Relaxed structures from a DFT study of gaseous Sn(SH); name: (sulfanyl)tin

They can include metastable forms and fragments. An ion may have rearranged or come apart. Learned potentials proposed many of the starting structures.

The neutral form of Sn(SH) (1 H, 1 S and 1 Sn atoms, doublet), relaxed in ωB97X-D3(BJ):
3
pbc="F F F"
Sn 0.099 -1.355 -1.041
S -0.431 0.167 0.727
H 0.333 1.188 0.313

The cation of Sn(SH) (1 H, 1 S and 1 Sn atoms, charge +1, singlet), relaxed in ωB97X-D3(BJ):
3
pbc="F F F"
Sn 0.078 -1.278 -0.995
S -0.428 0.157 0.765
H 0.35 1.121 0.23

The anion of Sn(SH) (1 H, 1 S and 1 Sn atoms, charge -1, triplet), relaxed in ωB97X-D3(BJ):
3
pbc="F F F"
Sn 0.106 -1.415 -1.111
S -0.442 0.209 0.775
H 0.336 1.206 0.336
